Relaxed crystal structures

La2MgAl (Fm-3m), relaxed in r2SCAN:
{"group": "Fm-3m", "cell": {"a": 7.763}, "sites": [["La", "8c", 0.25, 0.25, 0.25], ["Mg", "4b", 0.5, 0.5, 0.5], ["Al", "4a", 0, 0, 0]]}

La4Mg3Al (Im-3m), relaxed in r2SCAN:
{"group": "Im-3m", "cell": {"a": 7.855}, "sites": [["La", "8c", 0.25, 0.25, 0.25], ["Mg", "6b", 0, 0.5, 0.5], ["Al", "2a", 0, 0, 0]]}

CaLa2Al (Cmcm), relaxed in r2SCAN:
{"group": "Cmcm", "cell": {"a": 7.943, "b": 18.204, "c": 4.053}, "sites": [["La", "8g", 0.209, 0.0828, 0.75], ["Ca", "4c", 0, 0.7221, 0.25], ["Al", "4c", 0, 0.4542, 0.75]]}

CaLa2Al (Cmcm), relaxed in r2SCAN:
{"group": "Cmcm", "cell": {"a": 7.343, "b": 12.349, "c": 5.504}, "sites": [["La", "8g", 0.2854, 0.0852, 0.25], ["Ca", "4c", 0, 0.8354, 0.25], ["Al", "4c", 0, 0.3309, 0.25]]}

LiLa2Al (Fm-3m), relaxed in r2SCAN:
{"group": "Fm-3m", "cell": {"a": 7.691}, "sites": [["La", "8c", 0.25, 0.25, 0.25], ["Li", "4b", 0.5, 0.5, 0.5], ["Al", "4a", 0, 0, 0]]}

La5Mg4Al (P4/m), relaxed in r2SCAN:
{"group": "P4/m", "cell": {"a": 8.85, "c": 3.908}, "sites": [["La", "4k", 0.2834, 0.0982, 0.5], ["La", "1d", 0.5, 0.5, 0.5], ["Mg", "4j", 0.1957, 0.4096, 0], ["Al", "1a", 0, 0, 0]]}

La2Mg3Al (R-3m), relaxed in r2SCAN:
{"group": "R-3m", "cell": {"a": 5.979, "c": 15.379}, "sites": [["La", "6c", 0, 0, 0.3658], ["Mg", "9d", 0.5, 0, 0.5], ["Al", "3a", 0, 0, 0]]}

La9Mg5Al2 (P4/mmm), relaxed in r2SCAN:
{"group": "P4/mmm", "cell": {"a": 7.785, "c": 8.257}, "sites": [["La", "8r", 0.255, 0.255, 0.2704], ["La", "1a", 0, 0, 0], ["Al", "2e", 0, 0.5, 0.5], ["Mg", "2f", 0, 0.5, 0], ["Mg", "1b", 0, 0, 0.5], ["Mg", "1c", 0.5, 0.5, 0], ["Mg", "1d", 0.5, 0.5, 0.5]]}

La5Mg4Al (R-3m), relaxed in r2SCAN:
{"group": "R-3m", "cell": {"a": 5.565, "c": 34.157}, "sites": [["La", "6c", 0, 0, 0.0974], ["La", "6c", 0, 0, 0.3024], ["La", "3b", 0, 0, 0.5], ["Mg", "6c", 0, 0, 0.2007], ["Mg", "6c", 0, 0, 0.4016], ["Al", "3a", 0, 0, 0]]}
